Relaxed structures: amorphous Ti64Zr21Si15

A learned potential made each cell by melting and quenching, and DFT then relaxed it at 0 K.

A cell of the glass, with its volume free (15 Si, 64 Ti and 21 Zr atoms), relaxed in r2SCAN:
100
Lattice="12.1379 0 0 0 12.1379 0 0 0 12.1379" pbc="T T T"
Ti 6.333 11.544 0.011
Ti 11.925 0.238 0.069
Zr 11.52 9.422 0.216
Si 2.388 3.39 0.253
Ti 2.017 7.906 0.35
Ti 4.604 6.45 0.639
Ti 2.268 10.7 0.685
Ti 10.053 2.158 0.824
Ti 5.299 9.134 0.945
Si 5.722 1.836 1.054
Ti 9.683 5.183 1.239
Si 11.854 6.69 1.245
Ti 0.138 3.614 1.513
Ti 7.968 0.94 1.811
Ti 1.725 1.129 1.809
Zr 6.924 4.212 1.832
Ti 2.063 5.741 1.986
Ti 9.891 10.948 2.123
Si 0.302 11.089 2.238
Ti 9.717 7.947 2.252
Zr 3.862 3.289 2.413
Ti 7.192 10.352 2.362
Zr 4.597 11.76 2.351
Ti 6.68 7.319 2.592
Ti 3.445 8.121 2.659
Ti 0.278 8.497 2.953
Si 4.651 5.773 3.128
Ti 11.374 1.269 3.186
Ti 9.328 3.269 3.492
Ti 11.431 5.586 3.555
Si 8.709 5.834 3.606
Zr 6.165 1.898 3.947
Si 3.203 1.252 4.012
Zr 2.262 10.803 4.093
Zr 1.155 3.241 4.18
Ti 5.228 9.416 4.158
Ti 8.986 0.539 4.331
Ti 8.615 9.883 4.399
Ti 2.513 5.532 4.696
Si 6.567 11.483 4.668
Ti 6.409 4.725 4.771
Zr 11.371 10.849 4.772
Ti 10.394 7.735 5.009
Ti 1.903 8.084 4.961
Ti 3.843 3.317 5.424
Ti 4.625 7.061 5.439
Zr 7.402 7.597 5.433
Ti 1.157 1.038 5.725
Si 8.025 2.768 5.682
Ti 4.395 0.013 6.011
Zr 10.742 2.479 6.137
Zr 9.293 5.121 6.217
Si 3.679 9.557 6.249
Zr 0.113 5.876 6.296
Ti 7.605 0.39 6.803
Ti 5.667 2.553 6.937
Ti 6.175 10.08 6.946
Zr 0.025 9.192 7.067
Zr 9.046 9.639 7.085
Ti 1.424 3.626 7.22
Ti 1.783 11.339 7.2
Ti 6.686 5.621 7.323
Ti 10.476 12.111 7.3
Ti 2.408 7.647 7.522
Zr 3.942 5.143 7.671
Ti 10.41 7.055 7.971
Ti 3.069 1.666 8.139
Ti 5.099 7.903 8.159
Si 0.329 1.472 8.27
Zr 8.013 2.841 8.423
Ti 3.717 10.402 8.639
Ti 5.47 0.384 8.721
Ti 11.098 4.191 8.82
Ti 7.747 7.755 9.042
Si 8.689 5.357 9.079
Ti 0.816 6.201 9.135
Ti 8.551 11.668 9.241
Si 5.166 2.824 9.498
Ti 11.466 11.486 9.633
Zr 10.094 9.213 9.693
Ti 6.411 10.117 9.743
Ti 6.095 5.355 9.82
Ti 10.208 1.716 9.928
Ti 2.808 3.97 9.878
Zr 1.251 9.058 9.966
Ti 3.325 6.866 10.133
Ti 1.835 11.996 10.05
Ti 0.726 2.444 10.716
Si 5.79 7.804 10.723
Ti 7.135 1.581 10.943
Zr 10.357 6.629 10.953
Ti 3.932 9.736 11.039
Ti 8.423 3.879 11.259
Zr 3.806 1.135 11.424
Si 10.939 3.937 11.393
Ti 1.006 5.396 11.542
Ti 9.224 11.831 11.74
Ti 4.938 3.911 11.819
Zr 8.139 8.988 12.029
Ti 7.402 6.287 12.084

A cell of the glass, with its volume free (15 Si, 64 Ti and 21 Zr atoms), relaxed in r2SCAN:
100
Lattice="12.1552 0 0 0 12.1552 0 0 0 12.1552" pbc="T T T"
Ti 11.771 7.969 0.178
Ti 2.68 11.836 0.236
Zr 7.73 1.405 0.342
Si 10.429 1.681 0.306
Ti 2.406 8.189 0.263
Ti 4.595 10.02 0.251
Ti 2.472 2.19 0.367
Ti 9.364 4.12 0.54
Ti 7.508 10.331 0.528
Ti 4.826 7.478 1.002
Ti 10.029 11.335 1.048
Ti 0.704 10.274 1.213
Si 0.509 5.768 1.396
Ti 5.02 2.451 1.489
Ti 7.412 6.241 1.7
Ti 9.4 8.686 1.771
Ti 4.731 4.899 2.031
Ti 5.918 11.802 2.003
Zr 0.339 0.951 2.082
Si 7.318 3.576 2.098
Ti 2.11 3.849 2.33
Ti 10.272 6.158 2.318
Ti 9.201 1.33 2.634
Ti 11.494 3.629 2.644
Ti 2.665 6.737 2.591
Ti 6.286 9.123 2.743
Ti 3.355 9.471 2.827
Zr 3.32 0.439 2.977
Ti 0.108 8.223 2.959
Ti 8.205 10.872 3.457
Ti 10.853 11.143 3.624
Si 1.215 10.793 3.67
Ti 6.461 1.657 3.755
Ti 5.265 6.942 3.82
Si 4.043 2.936 3.935
Ti 0.746 5.514 4.134
Zr 9.114 3.821 4.19
Ti 8.077 7.068 4.197
Si 11.09 1.639 4.279
Si 9.869 8.901 4.513
Ti 1.497 2.6 4.634
Zr 6.251 4.47 4.754
Ti 5.74 11.348 4.831
Ti 3.391 5.232 4.885
Si 4.734 9.076 5.031
Ti 8.773 0.952 5.254
Zr 10.575 6.147 5.343
Ti 2.509 7.68 5.277
Ti 2.866 10.733 5.591
Ti 4.058 1.003 5.746
Ti 0.335 0.096 5.849
Zr 0.196 9.264 5.775
Ti 7.227 9.195 5.965
Ti 9.943 10.896 6.253
Ti 6.491 2.209 6.586
Zr 11.391 3.082 6.584
Si 1.595 4.385 6.563
Ti 7.831 6.079 6.736
Ti 4.007 3.354 6.813
Zr 5.053 7.083 6.825
Ti 7.142 11.856 7.187
Ti 8.664 3.552 7.322
Ti 1.942 1.809 7.357
Zr 9.745 7.983 7.365
Ti 4.906 10.179 7.447
Zr 0.507 6.676 7.541
Ti 2.365 8.799 7.826
Ti 9.485 0.929 7.887
Ti 6.044 4.585 7.948
Ti 2.04 11.361 8.143
Si 10.408 5.255 8.152
Ti 4.775 0.819 8.352
Ti 3.057 5.648 8.384
Si 8.792 10.24 8.444
Ti 12.082 0.941 8.639
Zr 11.566 10.031 8.65
Ti 6.923 8.151 8.679
Ti 1.102 3.769 9.27
Zr 7.286 2.182 9.506
Zr 8.249 5.69 9.82
Zr 10.219 2.946 9.92
Zr 4.287 3.355 9.895
Ti 2.431 1.218 10.021
Si 1.691 7.366 10.007
Ti 4.107 8.573 10.039
Zr 6.621 10.814 9.979
Si 3.887 11.11 9.986
Zr 5.124 6.189 10.372
Ti 9.456 11.968 10.404
Ti 1.557 9.996 10.61
Zr 11.549 5.759 10.706
Ti 9.155 8.955 10.65
Ti 0.176 0.363 11.299
Si 11.226 10.238 11.302
Zr 5.147 0.86 11.428
Ti 6.93 7.955 11.48
Zr 2.576 5.197 11.811
Ti 6.482 4.226 11.899
Ti 0.203 3.326 11.983
Si 9.354 6.773 12.109

A cell of the glass, with its volume free (15 Si, 64 Ti and 21 Zr atoms), relaxed in r2SCAN:
100
Lattice="12.1619 0 0 0 12.1619 0 0 0 12.1619" pbc="T T T"
Ti 8.983 4.626 0.018
Ti 11.835 3.717 0.428
Zr 2.538 0.827 0.632
Ti 7.241 2.655 0.849
Ti 8.169 7.258 0.84
Ti 6.372 9.64 0.772
Ti 5.552 0.275 1.048
Ti 3.075 10.177 1.169
Ti 8.678 0.312 1.387
Ti 1.657 7.8 1.486
Si 9.722 2.787 1.647
Zr 6.249 5.305 1.618
Ti 11.782 1.231 1.689
Ti 4.641 2.864 1.665
Si 1.412 5.225 1.698
Ti 9.247 9.598 1.749
Ti 0.333 10.609 1.68
Zr 11.234 6.532 1.849
Zr 4.421 7.696 1.89
Si 6.568 1.418 3.022
Zr 1.845 2.853 2.96
Ti 8.758 4.859 2.966
Ti 11.464 3.937 3.237
Ti 3.68 5.043 3.241
Si 9.246 7.48 3.272
Ti 4.807 10.301 3.336
Ti 6.872 8.484 3.399
Ti 1.645 12.089 3.403
Ti 7.405 11.187 3.455
Zr 10.452 11.422 3.649
Ti 2.109 9.501 3.709
Ti 11.572 8.693 3.81
Zr 4.066 0.984 4.115
Zr 9.121 1.828 4.095
Zr 1.251 6.337 4.228
Si 5.645 6.323 4.18
Si 12.029 1.535 4.337
Zr 6.117 3.651 4.392
Ti 10.629 5.841 4.84
Ti 3.761 7.942 4.811
Ti 8.89 9.203 5.155
Ti 8.016 6.401 5.269
Ti 6.445 0.985 5.667
Ti 0.417 10.905 5.694
Si 8.599 11.77 5.71
Ti 8.776 3.876 5.85
Ti 2.394 4.038 5.816
Ti 6.294 10.426 5.82
Si 1.421 8.499 5.977
Ti 11.728 3.459 6.135
Ti 1.757 1.428 6.326
Zr 3.219 10.68 6.295
Ti 10.965 0.774 6.45
Si 4.393 2.509 6.369
Zr 5.97 7.883 6.524
Ti 11.049 7.941 6.521
Ti 4.716 5.323 6.569
Ti 8.62 1.55 7.518
Ti 9.944 5.606 7.546
Zr 0.683 6.065 7.465
Zr 10.338 10.385 7.48
Si 7.305 5.547 7.62
Ti 3.389 7.798 7.671
Ti 6.442 3.094 7.837
Ti 8.456 8.199 7.765
Zr 5.004 0.387 8.243
Si 1.345 3.441 8.191
Ti 7.607 11.178 8.271
Ti 0.768 11.706 8.312
Ti 1.019 8.978 8.513
Ti 11.329 2.165 8.729
Ti 3.85 3.336 8.747
Si 3.142 10.359 9.043
Ti 5.232 6.455 9.073
Ti 10.907 7.612 9.213
Ti 8.797 3.713 9.317
Ti 2.638 5.606 9.33
Ti 2.393 1.057 9.384
Zr 5.816 9.27 9.391
Ti 9.659 0.073 9.635
Ti 11.368 4.643 9.947
Si 11.432 10.278 9.95
Zr 8.083 6.556 10.082
Ti 7.222 1.723 10.176
Zr 6.157 4.362 10.724
Zr 8.894 9.346 10.681
Ti 1.782 3.235 10.816
Ti 0.094 0.851 10.923
Zr 3.181 8.162 10.877
Ti 4.526 1.902 11.041
Ti 1.55 10.642 11.138
Ti 4.454 11.272 11.077
Ti 7.267 11.555 11.18
Ti 0.803 6.282 11.347
Ti 9.908 2.053 11.383
Si 10.328 6.711 11.515
Si 5.734 7.171 11.577
Zr 3.524 5.173 12.142
Ti 11.724 8.783 12.066
Ti 10.565 11.295 12.159

A cell of the glass, with its volume free (15 Si, 64 Ti and 21 Zr atoms), relaxed in r2SCAN:
100
Lattice="12.1449 0 0 0 12.1449 0 0 0 12.1449" pbc="T T T"
Zr 6.697 3.016 0.348
Si 4.065 3.163 0.424
Zr 2.04 5.064 0.442
Si 5.809 10.367 0.432
Ti 7.72 0.128 0.6
Si 8.865 4.439 0.725
Ti 9.536 7.16 1.331
Zr 2.794 7.846 1.382
Ti 10.386 2.352 1.477
Ti 0.072 7.046 1.467
Ti 3.165 10.791 1.482
Ti 11.014 9.545 1.674
Ti 5.799 7.96 1.81
Zr 0.436 0.165 2.219
Ti 0.545 3.203 2.199
Ti 4.647 5.192 2.175
Ti 3.006 1.947 2.352
Si 9.755 12.066 2.412
Ti 7.451 5.46 2.568
Zr 8.055 9.744 2.601
Ti 10.497 5.056 2.747
Ti 8.153 2.488 2.805
Zr 5.685 11.809 2.751
Ti 5.559 2.58 2.929
Ti 1.342 5.621 3.398
Ti 1.356 9.348 3.527
Si 4.094 9.41 3.541
Ti 11.319 7.772 3.851
Ti 3.09 11.794 3.893
Ti 10.851 1.622 4.173
Ti 3.512 6.809 4.172
Ti 3.52 3.92 4.332
Ti 8.02 0.074 4.387
Zr 8.811 7.163 4.482
Si 11.874 3.981 4.603
Zr 10.39 10.504 4.613
Ti 6.173 4.716 4.732
Zr 6.034 7.831 4.683
Si 0.71 11.569 4.802
Ti 1.428 1.95 4.987
Ti 9.148 3.845 5.079
Si 1.306 7.369 5.29
Ti 4.225 1.505 5.379
Si 7.836 9.81 5.38
Ti 6.881 2.111 5.511
Ti 5.432 10.947 5.494
Ti 3.336 9.022 6.121
Si 9.398 1.435 6.248
Zr 1.849 4.697 6.307
Zr 11.138 6.114 6.367
Ti 0.363 9.431 6.438
Zr 4.578 6.139 6.689
Ti 2.572 11.778 6.696
Ti 11.379 3.016 6.8
Zr 7.928 5.745 7.024
Ti 9.654 8.676 6.967
Zr 11.729 0.077 7.077
Ti 5.337 3.544 7.343
Ti 6.54 8.802 7.407
Zr 8.162 11.555 7.472
Ti 5.54 0.729 7.585
Ti 2.746 2.351 7.645
Ti 1.987 7.135 7.758
Ti 7.979 2.886 7.864
Si 4.41 10.487 8.022
Si 11.843 7.852 8.586
Ti 1.894 9.645 8.704
Ti 10.035 1.199 8.886
Ti 4.275 8.041 8.919
Ti 0.359 2.241 9.025
Ti 10.217 4.042 8.967
Zr 0.426 5.205 9.102
Si 8.343 9.434 9.065
Ti 3.418 5.273 9.16
Ti 6.066 5.694 9.189
Zr 10.848 10.262 9.278
Ti 3.691 0.572 9.437
Zr 9.329 6.954 9.6
Ti 0.997 11.942 9.827
Ti 6.903 1.29 9.948
Ti 6.153 10.663 9.924
Si 6.714 8.014 9.975
Ti 5.011 3.075 10.065
Ti 7.993 4.318 10.223
Si 8.617 11.628 10.3
Ti 2.347 3.099 10.523
Ti 1.937 7.356 10.567
Ti 3.438 10.526 10.871
Ti 9.292 2.218 11.238
Ti 11.375 8.101 11.321
Ti 4.752 5.481 11.606
Ti 4.763 8.212 11.561
Ti 12.113 2.211 11.711
Zr 11.161 4.966 11.748
Zr 8.328 9.287 11.766
Zr 10.741 11.781 11.94
Ti 2.235 0.685 12.045
Ti 4.924 0.709 11.959
Ti 7.289 6.404 11.976
Ti 1.04 10.071 12.062

A cell of the glass, with its volume free (15 Si, 64 Ti and 21 Zr atoms), relaxed in r2SCAN:
100
Lattice="12.1456 0 0 0 12.1456 0 0 0 12.1456" pbc="T T T"
Ti 2.851 5.256 0.002
Zr 10.431 8.725 0.068
Ti 9.983 5.623 0.344
Ti 3.802 8.875 0.527
Ti 9.023 11.943 0.528
Ti 0.354 1.509 0.613
Zr 5.529 6.663 0.61
Si 2.702 2.701 0.879
Ti 1.391 7.279 0.926
Zr 9.78 2.771 1.065
Ti 0.537 4.417 1.44
Zr 1.155 10.069 1.448
Ti 7.048 1.945 1.847
Ti 4.911 4.18 1.765
Ti 8.349 7.68 1.958
Zr 4.656 11.218 2.026
Ti 11.32 11.799 2.202
Ti 7.942 4.865 2.278
Ti 11.088 6.967 2.347
Ti 4.479 1.605 2.364
Ti 5.796 8.69 2.652
Zr 7.679 10.712 2.719
Ti 1.739 0.678 2.811
Si 9.203 0.856 3.018
Zr 3.324 6.413 2.97
Si 10.474 4.57 3.06
Ti 11.725 2.324 3.224
Ti 3.21 9.307 3.318
Ti 2.568 3.32 3.434
Si 0.941 8.107 3.472
Zr 10.272 9.424 3.645
Zr 6.359 6.043 3.949
Si 6.328 0.688 4.133
Ti 5.664 3.251 4.091
Zr 0.669 5.427 4.328
Ti 0.843 10.597 4.313
Zr 8.541 3.06 4.52
Ti 3.567 0.17 4.615
Ti 9.354 6.371 4.633
Si 7.544 8.598 4.762
Ti 5.515 10.436 4.918
Zr 10.66 0.72 5.384
Ti 1.212 2.011 5.397
Ti 3.839 5.031 5.408
Ti 2.363 7.514 5.632
Ti 4.895 7.844 5.611
Ti 11.732 7.75 5.621
Ti 11.181 3.727 5.816
Si 2.978 10.038 5.774
Zr 8.218 11.187 5.931
Ti 4.011 2.388 5.985
Si 11.196 10.298 6.083
Ti 6.647 1.51 6.58
Ti 6.32 4.342 6.6
Ti 9.487 8.544 6.692
Ti 1.158 11.883 6.675
Ti 1.722 4.218 6.992
Ti 7.377 6.896 6.975
Ti 10.226 6.013 7.232
Zr 4.361 11.778 7.35
Ti 9.081 3.575 7.508
Ti 6.404 9.37 7.464
Ti 1.035 9.541 7.723
Si 9.016 1.024 7.765
Si 2.311 1.727 7.904
Ti 11.801 1.755 7.862
Ti 4.365 6.267 7.905
Ti 0.996 6.868 7.979
Ti 3.69 8.891 7.992
Ti 4.187 3.478 8.311
Ti 10.786 11.295 8.365
Ti 11.732 4.241 8.75
Zr 6.858 2.529 9.167
Ti 7.175 5.387 9.188
Ti 8.345 8.702 9.15
Ti 11.065 8.666 9.182
Zr 7.229 11.572 9.291
Si 2.357 5.154 9.35
Ti 1.493 11.933 9.453
Ti 4.206 1.049 9.729
Ti 9.657 6.491 9.743
Ti 5.784 7.799 9.823
Ti 9.323 3.884 10.171
Zr 10.281 1.29 10.276
Ti 3.053 7.423 10.284
Zr 4.212 10.417 10.295
Zr 1.815 2.734 10.427
Ti 4.746 4.999 10.375
Si 9.445 10.612 10.512
Ti 1.211 9.157 10.713
Zr 0.208 6.202 10.847
Si 11.569 3.594 11.377
Ti 11.768 11.287 11.385
Si 7.862 1.861 11.533
Si 7.989 7.209 11.479
Ti 5.06 2.579 11.719
Ti 5.897 0.171 11.871
Ti 7.436 4.501 11.868
Ti 2.817 0.23 12.017
Zr 6.981 9.631 12.072

A cell of the glass, with its volume free (15 Si, 64 Ti and 21 Zr atoms), relaxed in r2SCAN:
100
Lattice="12.1435 0 0 0 12.1435 0 0 0 12.1435" pbc="T T T"
Ti 4.327 5.288 0.204
Ti 12.103 9.312 0.615
Ti 7.727 11.363 0.66
Ti 5.585 9.972 0.784
Ti 3.806 2.623 0.877
Zr 2.499 10.003 0.884
Ti 4.288 7.681 1.083
Ti 8.832 8.572 1.131
Ti 9.658 1.083 1.188
Ti 8.78 4.035 1.231
Ti 0.097 12.046 1.164
Ti 0.112 2.613 1.386
Si 6.157 3.783 1.418
Si 5.121 0.312 1.529
Ti 6.827 6.295 1.664
Ti 7.442 1.689 2.328
Zr 11.378 5.229 2.27
Zr 1.684 7.203 2.272
Zr 2.35 0.913 2.523
Si 1.914 4.125 2.506
Si 11.091 8.078 2.613
Ti 9.682 10.798 2.682
Ti 4.327 5.083 2.835
Ti 6.877 8.763 3.093
Zr 3.859 10.491 3.206
Ti 5.05 2.085 3.412
Ti 10.002 2.66 3.362
Ti 0.472 10.186 3.359
Ti 7.561 4.155 3.637
Ti 8.905 6.79 3.562
Ti 6.456 11.736 3.675
Ti 11.768 0.638 3.792
Ti 4.207 7.664 3.916
Si 6.392 6.344 4.187
Ti 0.255 3.372 4.499
Ti 3.002 2.963 4.594
Ti 2.305 5.589 4.712
Ti 9.079 0.314 4.821
Si 10.16 4.85 4.813
Ti 11.862 6.838 4.773
Ti 10.088 8.944 4.919
Si 7.923 10.213 5.02
Ti 6.778 2.057 5.251
Ti 4.362 0.124 5.391
Ti 5.261 9.691 5.439
Ti 4.938 4.621 5.507
Ti 1.723 0.135 5.606
Zr 2.122 9.092 5.551
Ti 7.33 7.915 5.931
Ti 11.448 10.979 6.049
Ti 9.303 2.7 6.199
Ti 11.578 1.502 6.53
Zr 7.623 4.923 6.452
Ti 9.667 6.856 6.581
Si 1.684 2.531 6.715
Si 1.416 6.754 6.814
Zr 6.766 11.929 6.984
Ti 4.424 2.257 7.054
Zr 11.711 4.683 7.141
Zr 4.451 7.19 7.061
Ti 11.647 8.483 7.285
Ti 2.812 4.668 7.419
Si 9.439 0.324 7.48
Ti 9.018 9.788 7.45
Si 1.269 10.475 7.779
Si 6.261 9.222 7.909
Zr 3.97 10.68 7.904
Si 5.311 4.657 8.194
Ti 2.349 0.747 8.656
Zr 7.193 2.516 8.672
Ti 2.298 8.222 8.708
Zr 7.374 6.922 8.81
Ti 10.175 2.344 8.874
Ti 9.338 4.706 8.989
Si 5.112 0.785 9.104
Ti 10.527 6.956 9.244
Zr 11.575 11.858 9.158
Zr 0.895 3.006 9.329
Ti 1.009 5.893 9.438
Ti 3.767 6.055 9.869
Ti 12.057 9.052 9.958
Ti 8.84 0.247 10.108
Zr 3.891 3.036 10.117
Zr 6.566 10.827 10.067
Ti 1.881 10.645 10.349
Zr 4.459 8.797 10.365
Zr 9.189 9.081 10.445
Zr 6.497 4.692 10.902
Ti 8.731 2.758 11.116
Si 11.124 1.455 11.219
Zr 11.187 4.35 11.23
Ti 4.026 12.135 11.305
Ti 1.64 1.245 11.404
Ti 8.8 6.289 11.514
Ti 1.818 7.472 11.462
Ti 6.624 7.726 11.62
Ti 6.314 1.606 11.663
Ti 10.301 11.063 11.94
Ti 1.748 4.58 12.085
Ti 11.169 7.164 12.077
